Relaxed point defects in Lu2Ni2O7 (Fd-3m)

Each is one defect in a periodic cell, named by the atoms that it adds and removes. Nearby atoms may have rearranged, and its site needn't be the most stable one. Unless it was free, the lattice is the bulk crystal's, which may come from another functional.

One O vacancy (Lu24Ni24O83), relaxed in r2SCAN+U:
131
Lattice="9.6937 4.8469 -4.8469 4.8469 -9.6937 -4.8469 -19.3874 24.2343 4.8469" pbc="T T T"
O 10.878 -0.779 -8.488
Lu 9.671 -2.434 -7.282
Ni 12.108 -0.006 -7.275
Ni 7.261 4.852 -7.264
O 10.907 1.216 -6.489
O 6.031 6.064 -6.491
O 5.631 -1.204 -6.054
O 8.482 -1.211 -6.064
O 8.478 1.645 -6.062
O 3.635 3.64 -6.06
O 3.612 6.514 -6.086
O 8.465 -4.091 -6.034
O 6.482 3.645 -6.049
O 1.573 8.426 -6.002
O 6.059 1.214 -5.628
Lu 4.864 -4.861 -4.872
Lu 0.009 9.678 -4.851
Ni 2.445 -2.418 -4.824
Ni 4.854 0.001 -4.84
Lu 2.435 2.422 -4.841
Ni 7.264 2.424 -4.843
Ni 9.681 4.844 -4.846
Lu 4.824 4.859 -4.837
Ni 2.401 7.261 -4.838
Lu 7.26 7.272 -4.848
O -1.21 3.631 -4.07
O 3.612 8.509 -4.091
O -1.216 13.333 -4.068
O -6.071 18.175 -4.055
O 3.65 -1.215 -4.049
O 1.217 4.072 -3.666
O 4.06 10.921 -3.658
O -0.787 15.775 -3.65
O 3.209 -3.646 -3.639
O 1.221 -1.634 -3.619
O -1.638 1.215 -3.624
O 1.225 1.223 -3.615
O 4.066 1.199 -3.608
O 6.036 3.2 -3.629
O -0.791 6.059 -3.635
O 3.232 6.059 -3.636
O 6.058 6.057 -3.634
O 1.217 8.048 -3.605
O -3.594 8.925 -3.63
O -1.634 10.917 -3.629
O 1.212 10.907 -3.64
O -3.635 12.898 -3.637
O 1.213 13.759 -3.639
O -3.635 15.757 -3.637
O -3.634 18.607 -3.643
O -5.639 20.598 -3.634
O -1.217 -1.207 -3.196
O 3.618 3.611 -3.18
O -1.208 8.489 -3.199
O -6.044 13.321 -3.224
Ni -7.245 14.532 -2.45
Ni 0 -2.419 -2.423
Lu 2.432 0.014 -2.389
Lu 0.017 2.448 -2.409
Lu -2.434 4.851 -2.428
Ni 2.405 4.858 -2.434
Ni -0.001 7.279 -2.416
Ni -2.398 9.72 -2.415
Lu 2.427 9.701 -2.427
Ni -4.84 12.11 -2.424
Lu 0.011 12.132 -2.429
Lu -2.42 14.544 -2.431
Ni -9.693 16.942 -2.394
Lu -4.838 16.968 -2.408
Lu -7.277 19.384 -2.42
Ni -2.438 19.352 -2.388
Ni -4.86 21.81 -2.42
Lu -4.661 7.385 -2.309
O -8.441 15.747 -1.655
O 1.217 6.089 -1.648
O -3.626 10.913 -1.633
O -3.635 20.607 -1.643
O 1.579 3.69 -1.267
O -6.021 5.694 -1.321
O -8.009 13.28 -1.259
O 0.777 -1.214 -1.208
O -1.224 0.79 -1.208
O -4.067 3.649 -1.226
O -1.237 3.641 -1.217
O -1.21 6.494 -1.208
O -8.916 8.479 -1.21
O -6.037 8.496 -1.189
O -3.162 8.529 -1.163
O -1.197 10.494 -1.204
O -6.044 11.319 -1.208
O -10.884 13.306 -1.226
O -4.063 13.324 -1.219
O -6.055 15.316 -1.218
O -8.908 18.161 -1.196
O -6.079 18.169 -1.205
O -6.071 21.019 -1.211
O -8.059 23.013 -1.221
O -10.863 16.115 -1.099
O 1.214 1.201 -0.775
O -3.6 6.063 -0.771
O -8.473 10.889 -0.789
O -3.63 15.722 -0.778
O -8.504 20.593 -0.776
Lu -9.508 14.426 -0.115
Ni -4.851 4.869 -0.028
Lu -7.27 7.256 -0.027
Ni -9.694 9.693 -0.004
Lu -12.117 12.144 0.015
Ni -7.248 12.094 -0.005
Ni -4.848 14.533 -0.009
Ni -12.128 16.995 -0.031
Lu -7.276 16.959 0.005
Ni -9.693 19.358 0.022
Lu -12.106 21.805 0.002
Ni -7.277 21.807 -0.001
Lu -9.683 24.239 -0.015
Lu -4.87 9.721 0.054
O -10.863 18.064 0.849
O -8.447 12.888 1.207
O -8.563 15.753 1.211
O -13.327 17.739 1.222
O -13.315 20.579 1.201
O -10.475 20.572 1.224
O -13.32 23.444 1.204
O -11.328 25.44 1.201
O -10.867 13.438 1.577
O -15.765 18.172 1.633
Ni -9.698 12.145 2.401
Lu -12.108 19.353 2.41
Lu -14.564 21.757 2.396
O -15.757 20.16 3.631
